Relaxed structures: Pd2BiTe

In Pd2BiTe, every Bi atom was replaced by As or In. Each began in the structure of Pd2BiTe, and the atoms and the lattice relaxed within its symmetry.

Pd2BiTe (P-6m2), relaxed in rVV10 (Quantum ESPRESSO):
{"group": "P-6m2", "cell": {"a": 4.315, "c": 5.775}, "sites": [["Bi", "1c", "1/3", "2/3", 0], ["Pd", "2g", 0, 0, 0.2518], ["Te", "1f", "2/3", "1/3", 0.5]]}

Pd2BiTe (P-6m2), relaxed in OFR2 (VASP):
{"group": "P-6m2", "cell": {"a": 4.22, "c": 5.633}, "sites": [["Bi", "1c", "1/3", "2/3", 0], ["Pd", "2g", 0, 0, 0.2517], ["Te", "1f", "2/3", "1/3", 0.5]]}

Pd2BiTe (P-6m2), relaxed in r2SCAN+D3(BJ)-ATM+SOC (our DFT code):
{"group": "P-6m2", "cell": {"a": 4.22, "c": 5.694}, "sites": [["Bi", "1c", "1/3", "2/3", 0], ["Pd", "2g", 0, 0, 0.2528], ["Te", "1f", "2/3", "1/3", 0.5]]}

Pd2BiTe (P-6m2), relaxed in BLYP (SIESTA):
{"group": "P-6m2", "cell": {"a": 4.393, "c": 5.898}, "sites": [["Bi", "1c", "1/3", "2/3", 0], ["Pd", "2g", 0, 0, 0.2502], ["Te", "1f", "2/3", "1/3", 0.5]]}

Pd2AsTe (P-6m2), relaxed in r2SCAN (our DFT code):
{"group": "P-6m2", "cell": {"a": 3.98, "c": 5.734}, "sites": [["As", "1c", "1/3", "2/3", 0], ["Pd", "2g", 0, 0, 0.2354], ["Te", "1f", "2/3", "1/3", 0.5]]}

Pd2AsTe (P-6m2), relaxed in PBEsol (our DFT code):
{"group": "P-6m2", "cell": {"a": 3.967, "c": 5.61}, "sites": [["As", "1c", "1/3", "2/3", 0], ["Pd", "2g", 0, 0, 0.238], ["Te", "1f", "2/3", "1/3", 0.5]]}

Pd2AsTe (P-6m2), relaxed in OFR2 (VASP):
{"group": "P-6m2", "cell": {"a": 3.962, "c": 5.676}, "sites": [["As", "1c", "1/3", "2/3", 0], ["Pd", "2g", 0, 0, 0.2363], ["Te", "1f", "2/3", "1/3", 0.5]]}

Pd2AsTe (P-6m2), relaxed in r2SCAN+D3(BJ)-ATM+SOC (our DFT code):
{"group": "P-6m2", "cell": {"a": 3.964, "c": 5.715}, "sites": [["As", "1c", "1/3", "2/3", 0], ["Pd", "2g", 0, 0, 0.2356], ["Te", "1f", "2/3", "1/3", 0.5]]}

Pd2AsTe (P-6m2), relaxed in HSE06 (our DFT code):
{"group": "P-6m2", "cell": {"a": 3.971, "c": 5.667}, "sites": [["As", "1c", "1/3", "2/3", 0], ["Pd", "2g", 0, 0, 0.238], ["Te", "1f", "2/3", "1/3", 0.5]]}

Pd2AsTe (P-6m2), relaxed in BLYP (SIESTA):
{"group": "P-6m2", "cell": {"a": 4.091, "c": 6.01}, "sites": [["As", "1c", "1/3", "2/3", 0], ["Pd", "2g", 0, 0, 0.2307], ["Te", "1f", "2/3", "1/3", 0.5]]}

Pd2InTe (P-6m2), relaxed in PBEsol (our DFT code):
{"group": "P-6m2", "cell": {"a": 4.079, "c": 5.592}, "sites": [["In", "1c", "1/3", "2/3", 0], ["Pd", "2g", 0, 0, 0.2522], ["Te", "1f", "2/3", "1/3", 0.5]]}

Pd2InTe (P-6m2), relaxed in rVV10 (Quantum ESPRESSO):
{"group": "P-6m2", "cell": {"a": 4.153, "c": 5.816}, "sites": [["In", "1c", "1/3", "2/3", 0], ["Pd", "2g", 0, 0, 0.2494], ["Te", "1f", "2/3", "1/3", 0.5]]}

Pd2InTe (P-6m2), relaxed in OFR2 (VASP):
{"group": "P-6m2", "cell": {"a": 4.082, "c": 5.624}, "sites": [["In", "1c", "1/3", "2/3", 0], ["Pd", "2g", 0, 0, 0.2511], ["Te", "1f", "2/3", "1/3", 0.5]]}

Pd2InTe (P-6m2), relaxed in r2SCAN+D3(BJ)-ATM+SOC (our DFT code):
{"group": "P-6m2", "cell": {"a": 4.08, "c": 5.674}, "sites": [["In", "1c", "1/3", "2/3", 0], ["Pd", "2g", 0, 0, 0.2501], ["Te", "1f", "2/3", "1/3", 0.5]]}

Pd2InTe (P-6m2), relaxed in HSE06 (our DFT code):
{"group": "P-6m2", "cell": {"a": 4.051, "c": 5.775}, "sites": [["In", "1c", "1/3", "2/3", 0], ["Pd", "2g", 0, 0, 0.2521], ["Te", "1f", "2/3", "1/3", 0.5]]}

Pd2InTe (P-6m2), relaxed in BLYP (SIESTA):
{"group": "P-6m2", "cell": {"a": 4.208, "c": 6.033}, "sites": [["In", "1c", "1/3", "2/3", 0], ["Pd", "2g", 0, 0, 0.2459], ["Te", "1f", "2/3", "1/3", 0.5]]}
